Relaxed structures: P-3m1 La2O2S(01-11) on I-42d CuGaS2(101)

3 cells of La2O2S(01-11) on 3 of CuGaS2(101), with [10-1-1] along [1-3-1]; the film is strained by +2.5% and −3.3% in the plane and +0.8% along its normal. The learned potential PET-MAD placed the film on the substrate, for up to three pairs of terminations. DFT then relaxed up to 6 Å on each side of the interface, with the rest of the substrate held and the rest of the film rigid, and the same atoms of each slab alone.

The interface (30 Cu, 30 Ga, 36 La, 36 O and 78 S atoms), relaxed in r2SCAN+rVV10:
210
Lattice="7.9583 5.8653 0 -7.9583 5.8653 0 0 0 56" pbc="T T F"
S -6.631 5.031 7.207
S -1.326 5.031 7.207
S 3.98 5.031 7.207
S 1.266 2.735 8.195
S -1.387 8.601 8.195
S 3.919 8.601 8.195
Ga -5.686 6.636 8.333
Ga -0.381 6.636 8.333
Ga 4.925 6.636 8.333
Ga -2.661 4.394 8.887
Ga 2.645 4.394 8.887
Ga -0.008 10.259 8.887
S -3.904 6.236 9.616
S 1.401 6.236 9.616
S 6.707 6.236 9.616
Cu 0.099 2.175 10.076
Cu -2.554 8.04 10.076
Cu 2.752 8.04 10.076
S -1.339 3.873 10.717
S 3.967 3.873 10.717
S 1.314 9.738 10.717
Cu -5.339 5.646 11.298
Cu -0.033 5.646 11.298
Cu 5.272 5.646 11.298
S 1.327 1.569 11.91
S -1.326 7.435 11.91
S 3.98 7.435 11.91
Ga -2.653 3.332 12.499
Ga 2.653 3.332 12.499
Ga 0 9.197 12.499
S -3.982 5.098 13.091
S 1.324 5.098 13.091
S 6.629 5.098 13.091
Ga 0 0.999 13.682
Ga -2.653 6.865 13.682
Ga 2.653 6.865 13.682
S -1.326 2.767 14.276
S -3.979 8.632 14.276
S 1.326 8.632 14.276
Cu -5.306 4.532 14.865
Cu 0 4.532 14.865
Cu 5.306 4.532 14.865
S -6.629 6.298 15.457
S -1.324 6.298 15.457
S 3.982 6.298 15.457
Cu -2.653 2.199 16.048
Cu 2.653 2.199 16.048
Cu 0 8.065 16.048
S -3.979 3.964 16.637
S 1.326 3.964 16.637
S -1.326 9.83 16.637
Ga -2.653 5.732 17.231
Ga 2.653 5.732 17.231
Ga 0 11.597 17.231
S -1.329 1.633 17.823
S -3.982 7.498 17.823
S 1.324 7.498 17.823
Ga 0 3.399 18.414
Ga -2.653 9.264 18.414
Ga 2.653 9.264 18.414
S -6.632 5.166 19.008
S -1.326 5.166 19.008
S 3.979 5.166 19.008
Cu -5.306 6.931 19.597
Cu 0 6.932 19.597
Cu 5.306 6.931 19.597
S 1.329 2.832 20.189
S -1.324 8.698 20.189
S 3.982 8.698 20.189
Cu -2.653 4.599 20.78
Cu 2.653 4.599 20.78
Cu 0 10.464 20.78
S -3.979 6.364 21.369
S 1.326 6.364 21.369
S 6.632 6.364 21.369
Ga 0 2.266 21.963
Ga -2.653 8.131 21.963
Ga 2.653 8.131 21.963
S -1.329 4.032 22.555
S 3.977 4.032 22.555
S 1.324 9.898 22.555
Ga -5.306 5.798 23.146
Ga 0 5.798 23.146
Ga 5.306 5.799 23.146
S 1.326 1.701 23.74
S -1.326 7.566 23.74
S 3.979 7.566 23.74
Cu -2.653 3.466 24.329
Cu 2.653 3.466 24.329
Cu 0 9.331 24.329
S -3.983 5.227 24.911
S 1.335 5.226 24.925
S 6.659 5.236 24.928
Cu -2.701 7.016 25.478
Cu 2.673 6.97 25.516
Cu 0.065 1.109 25.575
S -1.303 2.881 26.05
S 1.381 8.781 26.021
S 3.967 2.925 26.115
Ga 0.016 4.613 26.697
Ga 5.345 4.637 26.714
Ga -5.304 4.681 26.704
S -1.336 6.4 27.184
S 4.054 6.438 27.237
S -6.533 6.49 27.365
Ga 0.007 8.189 27.719
Ga -2.568 2.353 27.873
Ga 2.805 2.385 28.026
S -3.941 4.123 28.472
Cu 2.364 6.017 28.537
S -1.252 9.951 28.487
S 1.261 4.056 28.57
Cu -0.284 0.231 28.697
Cu -2.886 6.114 28.752
S 1.049 7.494 29.525
S -1.534 1.749 29.731
S -3.849 7.799 29.82
Cu 2.931 8.661 29.779
Cu -0.383 3.645 30.135
Cu -1.744 8.502 30.273
O 2.978 8.231 31.671
O 2.77 4.359 31.772
O -5.301 6.165 31.93
S -0.679 4.401 32.218
La 1.712 2.331 32.264
La 1.725 6.274 32.252
S -0.821 8.24 32.309
La 1.651 10.127 32.357
S 7.302 6.189 32.536
La -2.886 2.338 32.633
La -3.101 6.255 32.639
La 4.908 4.333 32.679
O -4.031 4.257 33.484
O 3.89 6.311 33.468
O -4.097 8.216 33.455
O 1.17 2.386 34.617
O 1.153 6.282 34.596
O 1.18 10.118 34.662
La 0.047 0.399 35.395
La 0.051 4.317 35.396
La 0.018 8.207 35.42
S -2.252 2.358 35.585
S 5.661 4.302 35.586
S -2.285 6.261 35.552
La -4.587 4.289 35.779
La 3.356 6.275 35.77
La -4.614 8.219 35.776
O 2.195 4.321 36.53
O -5.741 6.259 36.527
O 2.199 8.198 36.549
O -0.448 0.405 37.78
O -0.448 4.316 37.78
O -0.448 8.226 37.78
La -1.585 2.361 38.556
La -1.585 6.271 38.556
La -1.585 10.181 38.556
S -3.912 4.306 38.727
S 4.047 6.261 38.727
S -3.912 8.216 38.727
La 1.718 4.288 38.9
La -6.241 6.244 38.9
La 1.718 8.199 38.9
O 0.583 2.333 39.679
O 0.583 6.244 39.679
O 0.583 10.154 39.679
O -2.065 2.361 40.928
O -2.065 6.271 40.928
O -2.065 10.181 40.928
La -3.202 4.316 41.705
La 4.756 6.271 41.705
La -3.202 8.226 41.705
S 2.429 4.306 41.875
S -5.529 6.261 41.875
S 2.429 8.216 41.875
La 0.1 2.333 42.048
La 0.1 6.244 42.048
La 0.1 10.154 42.048
O -1.035 4.288 42.828
O 6.923 6.244 42.828
O -1.035 8.199 42.828
O -3.683 4.316 44.077
O 4.275 6.271 44.077
O -3.683 8.226 44.077
La 3.141 4.311 44.804
La -4.817 6.266 44.804
La 3.141 8.221 44.804
S 0.809 2.353 44.999
S 0.809 6.263 44.999
S 0.809 10.174 44.999
La -1.51 4.308 45.212
La 6.448 6.263 45.212
La -1.51 8.219 45.212
O -2.656 2.355 45.965
O 5.302 4.31 45.965
O -2.656 6.265 45.965
O 2.62 4.307 47.102
O -5.338 6.262 47.102
O 2.62 8.217 47.102
La 1.55 2.351 47.883
La 1.55 6.261 47.883
La 1.55 10.172 47.883
S -0.743 4.31 48.216
S 7.216 6.265 48.216
S -0.743 8.22 48.216
La -3.168 2.353 48.295
La 4.791 4.308 48.295
La -3.168 6.263 48.295
O -4.289 4.307 48.87
O 3.669 6.262 48.87
O -4.289 8.217 48.87

The strained slab of P-3m1 La2O2S(01-11) alone (36 La, 36 O and 18 S atoms), relaxed in r2SCAN+rVV10:
90
Lattice="7.9583 5.8653 0 -7.9583 5.8653 0 0 0 30.24" pbc="T T F"
O 2.887 4.315 6.52
O -5.071 6.27 6.52
O 2.887 8.225 6.521
La 1.769 2.36 7.105
La 1.769 6.27 7.105
La 1.769 10.18 7.105
S -0.653 4.315 7.185
S 7.305 6.27 7.185
S -0.653 8.225 7.185
La -2.943 2.36 7.513
La 5.016 4.315 7.513
La -2.943 6.27 7.513
O -4.02 4.315 8.293
O 3.938 6.27 8.293
O -4.02 8.225 8.293
O 1.237 2.359 9.436
O 1.237 6.269 9.437
O 1.237 10.18 9.437
La 0.092 0.406 10.194
La 0.092 4.316 10.194
La 0.092 8.226 10.194
S -2.231 2.36 10.403
S 5.727 4.315 10.403
S -2.231 6.271 10.403
La -4.553 4.313 10.605
La 3.406 6.268 10.605
La -4.553 8.223 10.605
O 2.259 4.312 11.352
O -5.7 6.267 11.352
O 2.259 8.222 11.352
O -0.384 0.414 12.594
O -0.384 4.324 12.594
O -0.384 8.234 12.594
La -1.52 2.369 13.37
La -1.52 6.279 13.37
La -1.52 10.19 13.37
S -3.847 4.314 13.54
S 4.111 6.269 13.54
S -3.847 8.224 13.54
La 1.782 4.297 13.713
La -6.176 6.252 13.713
La 1.782 8.207 13.713
O 0.647 2.341 14.493
O 0.647 6.252 14.493
O 0.647 10.162 14.493
O -2.001 2.369 15.742
O -2.001 6.279 15.742
O -2.001 10.189 15.742
La -3.138 4.324 16.518
La 4.82 6.279 16.518
La -3.138 8.235 16.518
S 2.494 4.314 16.689
S -5.465 6.269 16.689
S 2.494 8.224 16.689
La 0.164 2.341 16.862
La 0.164 6.252 16.862
La 0.164 10.162 16.862
O -0.971 4.297 17.641
O 6.988 6.252 17.641
O -0.971 8.207 17.641
O -3.619 4.324 18.891
O 4.34 6.279 18.891
O -3.619 8.234 18.891
La 3.205 4.319 19.618
La -4.753 6.274 19.618
La 3.205 8.23 19.618
S 0.874 2.361 19.813
S 0.874 6.272 19.813
S 0.874 10.182 19.813
La -1.446 4.316 20.026
La 6.513 6.272 20.026
La -1.446 8.227 20.026
O -2.592 2.363 20.778
O 5.366 4.318 20.778
O -2.592 6.273 20.778
O 2.684 4.315 21.916
O -5.274 6.27 21.916
O 2.684 8.225 21.916
La 1.614 2.36 22.697
La 1.614 6.27 22.697
La 1.615 10.18 22.697
S -0.678 4.318 23.03
S 7.28 6.273 23.03
S -0.678 8.228 23.03
La -3.103 2.361 23.109
La 4.855 4.316 23.109
La -3.103 6.271 23.109
O -4.225 4.315 23.683
O 3.733 6.27 23.683
O -4.225 8.225 23.683

The interface (30 Cu, 30 Ga, 36 La, 36 O and 78 S atoms), relaxed in r2SCAN+rVV10:
210
Lattice="7.9583 5.8653 0 -7.9583 5.8653 0 0 0 56" pbc="T T F"
S -1.647 1.563 7.143
S -4.299 7.428 7.143
S 1.006 7.428 7.143
Cu -0.073 0.267 7.697
Cu -2.726 6.132 7.697
Cu 2.58 6.132 7.697
Cu -0.305 2.854 8.35
Cu -2.958 8.719 8.35
Cu 2.348 8.719 8.35
S -6.537 4.95 8.649
S -1.231 4.95 8.649
S 4.074 4.95 8.649
Ga -5.22 6.821 9.101
Ga 0.085 6.821 9.101
Ga 5.391 6.821 9.101
S 1.361 2.685 9.806
S -1.292 8.55 9.806
S 4.013 8.55 9.806
Ga -2.66 4.486 10.395
Ga 2.645 4.486 10.395
Ga -0.008 10.351 10.395
S -3.987 6.245 10.98
S 1.318 6.245 10.98
S 6.624 6.245 10.98
Cu 0.001 2.138 11.557
Cu -2.652 8.004 11.557
Cu 2.654 8.004 11.557
S -1.324 3.899 12.157
S 3.982 3.899 12.157
S 1.329 9.764 12.157
Cu -5.306 5.665 12.748
Cu 0 5.665 12.748
Cu 5.306 5.665 12.748
S 1.326 1.565 13.337
S -1.326 7.43 13.337
S 3.979 7.43 13.337
Ga -2.653 3.332 13.931
Ga 2.653 3.332 13.931
Ga 0 9.197 13.931
S -3.982 5.098 14.523
S 1.324 5.098 14.523
S 6.629 5.098 14.523
Ga 0 0.999 15.114
Ga -2.653 6.865 15.114
Ga 2.653 6.865 15.114
S -1.326 2.767 15.708
S -3.979 8.632 15.708
S 1.326 8.632 15.708
Cu -5.306 4.532 16.297
Cu 0 4.532 16.297
Cu 5.306 4.532 16.297
S -6.629 6.298 16.889
S -1.324 6.298 16.889
S 3.982 6.298 16.889
Cu -2.653 2.199 17.48
Cu 2.653 2.199 17.48
Cu 0 8.065 17.48
S -3.979 3.964 18.069
S 1.326 3.964 18.069
S -1.326 9.83 18.069
Ga -2.653 5.732 18.663
Ga 2.653 5.732 18.663
Ga 0 11.597 18.663
S -1.329 1.633 19.254
S -3.982 7.498 19.254
S 1.324 7.498 19.254
Ga 0 3.399 19.846
Ga -2.653 9.264 19.846
Ga 2.653 9.264 19.846
S -6.632 5.166 20.44
S -1.326 5.166 20.44
S 3.979 5.166 20.44
Cu -5.306 6.931 21.029
Cu 0 6.932 21.029
Cu 5.306 6.931 21.029
S 1.329 2.832 21.62
S -1.324 8.698 21.62
S 3.982 8.698 21.62
Cu -2.653 4.599 22.212
Cu 2.653 4.599 22.212
Cu 0 10.464 22.212
S -3.979 6.364 22.801
S 1.326 6.364 22.801
S 6.632 6.364 22.801
Ga 0 2.266 23.395
Ga -2.653 8.131 23.395
Ga 2.653 8.131 23.395
S -1.329 4.032 23.986
S 3.977 4.032 23.986
S 1.324 9.898 23.986
Ga -5.295 5.788 24.561
Ga 0.015 5.794 24.572
Ga 5.311 5.798 24.59
S 1.332 1.689 25.161
S 3.952 7.545 25.193
S -1.293 7.555 25.158
Cu -2.652 3.436 25.775
Cu 2.648 3.467 25.792
Cu 0.013 9.329 25.798
S -3.967 5.231 26.318
S 1.307 5.24 26.358
S 6.631 5.24 26.368
Cu 0.05 1.093 26.972
Cu -2.464 6.832 26.993
Cu 2.641 7.014 27.029
S -3.745 8.702 27.327
S -1.269 2.881 27.501
S 1.279 8.766 27.617
Ga -5.327 4.705 28.082
Ga -0.038 4.747 28.186
Ga 5.29 4.711 28.166
Ga 2.373 2.438 28.443
Ga -3.105 2.466 28.707
S -6.647 6.402 28.794
S -1.332 6.427 28.92
S 3.877 6.362 28.854
Ga -0.067 8.284 29.464
S 1.526 4.04 29.64
S -3.974 4.153 29.789
S -1.483 10 29.953
O 0.518 8.106 31.187
O 0.295 0.341 31.954
O 0.152 4.322 32.075
La 1.431 10.158 32.309
La 1.301 2.334 32.407
La 1.402 6.188 32.366
S -4.267 6.267 32.501
S 3.685 4.268 32.558
S 3.793 8.108 32.581
La 6.066 6.165 32.742
La -2.05 8.201 32.658
La -1.972 4.295 32.805
O -0.788 9.961 33.435
O -0.842 6.436 33.462
O -0.914 2.281 33.553
O 1.824 2.309 34.737
O 1.835 6.238 34.696
O 1.863 10.116 34.651
La 2.977 4.266 35.474
La -4.983 6.226 35.463
La 3.012 8.171 35.457
S 5.337 6.183 35.645
S -2.67 8.184 35.626
S -2.631 4.294 35.655
La -0.326 6.253 35.819
La -0.312 10.101 35.809
La -0.336 2.303 35.857
O 0.806 4.284 36.606
O -7.14 6.187 36.599
O 0.829 8.181 36.603
O 3.481 4.274 37.847
O -4.477 6.229 37.847
O 3.481 8.184 37.847
La -3.341 4.275 38.623
La 4.618 6.23 38.623
La -3.341 8.185 38.623
S -1.014 2.309 38.793
S -1.014 6.219 38.793
S -1.014 10.13 38.793
La 1.315 4.247 38.967
La -6.643 6.202 38.967
La 1.315 8.157 38.967
O 2.45 2.292 39.746
O -5.508 4.247 39.746
O 2.45 6.202 39.746
O -2.86 4.274 40.995
O 5.098 6.229 40.995
O -2.86 8.184 40.995
La -1.723 2.32 41.772
La -1.723 6.23 41.772
La -1.723 10.14 41.772
S 0.604 4.264 41.942
S -7.355 6.219 41.942
S 0.604 8.175 41.942
La 2.933 2.292 42.115
La -5.025 4.247 42.115
La 2.933 6.202 42.115
O 4.068 4.247 42.894
O -3.89 6.202 42.894
O 4.068 8.157 42.894
O -1.242 2.319 44.144
O -1.242 6.229 44.144
O -1.242 10.139 44.144
La -0.108 0.359 44.871
La -0.108 4.27 44.871
La -0.108 8.18 44.871
S 2.224 2.312 45.066
S -5.735 4.267 45.066
S 2.223 6.222 45.066
La 4.543 4.267 45.279
La -3.415 6.222 45.279
La 4.543 8.177 45.279
O -2.269 4.268 46.031
O 5.689 6.223 46.031
O -2.269 8.178 46.031
O 0.413 0.355 47.169
O 0.413 4.265 47.169
O 0.413 8.175 47.169
La 1.483 2.31 47.95
La 1.483 6.22 47.95
La 1.483 10.13 47.95
S 3.776 4.268 48.283
S -4.183 6.223 48.283
S 3.776 8.178 48.283
La -1.758 4.266 48.362
La 6.201 6.221 48.362
La -1.758 8.176 48.362
O -0.636 2.31 48.937
O -0.636 6.22 48.937
O -0.636 10.13 48.937
